Relaxed structures from a DFT study of WF3 adsorbed on W(110)

They can include metastable forms and reference structures, such as a clean host or a free molecule. Learned potentials proposed many of the starting structures, and made any amorphous part.

A slab (F3W65), relaxed in rev-vdW-DF2 with the first 32 atoms held:
68
Lattice="10.9878 0 0 -3.6626 10.3594 0 0 0 25" pbc="T T F"
W 0 0 6
W 2.747 0 6
W 5.494 0 6
W 8.241 0 6
W -0.916 2.59 6
W 1.831 2.59 6
W 4.578 2.59 6
W 7.325 2.59 6
W -1.831 5.18 6
W 0.916 5.18 6
W 3.663 5.18 6
W 6.41 5.18 6
W -2.747 7.769 6
W 0 7.769 6
W 2.747 7.769 6
W 5.494 7.769 6
W 0.916 1.295 8.243
W 3.663 1.295 8.243
W 6.41 1.295 8.243
W 9.156 1.295 8.243
W 0 3.885 8.243
W 2.747 3.885 8.243
W 5.494 3.885 8.243
W 8.241 3.885 8.243
W -0.916 6.475 8.243
W 1.831 6.475 8.243
W 4.578 6.475 8.243
W 7.325 6.475 8.243
W -1.831 9.064 8.243
W 0.916 9.064 8.243
W 3.663 9.064 8.243
W 6.41 9.064 8.243
W 0 0 10.494
W 5.494 0 10.489
W 8.234 0.008 10.489
W 1.813 2.563 10.453
W 4.569 2.593 10.495
W 7.307 2.603 10.5
W 10.062 2.593 10.489
W -1.831 5.18 10.489
W 0.922 5.172 10.495
W 3.663 5.18 10.485
W 6.404 5.187 10.494
W -2.737 7.766 10.489
W 0.018 7.757 10.5
W 2.756 7.766 10.494
W 5.513 7.796 10.453
W -0.909 10.351 10.489
W 0.914 1.292 12.636
W 6.412 9.067 12.636
W 3.665 1.264 12.653
W 6.405 1.298 12.654
W 9.149 1.3 12.659
W 2.711 3.834 12.656
W -0.03 3.876 12.653
W 8.236 3.887 12.654
W -0.911 6.472 12.654
W 4.614 6.525 12.655
W 7.355 6.483 12.653
W -1.823 9.059 12.659
W 0.92 9.061 12.654
W 3.66 9.095 12.653
W 5.473 3.9 12.781
W 1.852 6.46 12.781
W 3.662 5.178 14.651
F 5.3 4.023 14.918
F 2.026 6.337 14.918
F 3.652 5.166 16.562

A slab (F3W65), relaxed in rev-vdW-DF2 with the first 32 atoms held:
68
Lattice="10.9878 0 0 -3.6626 10.3594 0 0 0 25" pbc="T T F"
W 0 0 6
W 2.747 0 6
W 5.494 0 6
W 8.241 0 6
W -0.916 2.59 6
W 1.831 2.59 6
W 4.578 2.59 6
W 7.325 2.59 6
W -1.831 5.18 6
W 0.916 5.18 6
W 3.663 5.18 6
W 6.41 5.18 6
W -2.747 7.769 6
W 0 7.769 6
W 2.747 7.769 6
W 5.494 7.769 6
W 0.916 1.295 8.243
W 3.663 1.295 8.243
W 6.41 1.295 8.243
W 9.156 1.295 8.243
W 0 3.885 8.243
W 2.747 3.885 8.243
W 5.494 3.885 8.243
W 8.241 3.885 8.243
W -0.916 6.475 8.243
W 1.831 6.475 8.243
W 4.578 6.475 8.243
W 7.325 6.475 8.243
W -1.831 9.064 8.243
W 0.916 9.064 8.243
W 3.663 9.064 8.243
W 6.41 9.064 8.243
W 3.687 5.217 10.438
W 2.736 0.004 10.496
W 5.479 0.01 10.498
W 8.231 0.001 10.49
W -0.901 2.584 10.506
W 1.817 2.58 10.485
W 4.576 2.602 10.49
W 7.325 2.589 10.487
W -1.811 5.163 10.499
W 0.921 5.177 10.494
W 6.422 5.175 10.49
W 0.002 7.771 10.485
W 2.738 7.78 10.49
W 5.5 7.776 10.494
W 8.243 7.759 10.487
W 7.316 10.347 10.475
W 9.121 1.272 12.637
W 2.782 3.934 12.621
W 4.579 6.479 12.629
W -1.826 9.031 12.636
W 6.393 9.042 12.643
W 0.879 1.23 12.706
W 3.618 1.296 12.749
W 6.374 1.296 12.665
W 5.516 3.881 12.657
W 8.25 3.872 12.656
W -0.9 6.462 12.651
W 1.83 6.502 12.655
W 7.33 6.463 12.655
W 0.906 9.074 12.669
W 3.65 9.066 12.661
W 0.002 3.893 12.79
F 0.882 1.298 14.82
W 2.282 2.791 14.763
F 0.379 3.653 14.898
F 3.675 3.254 15.894
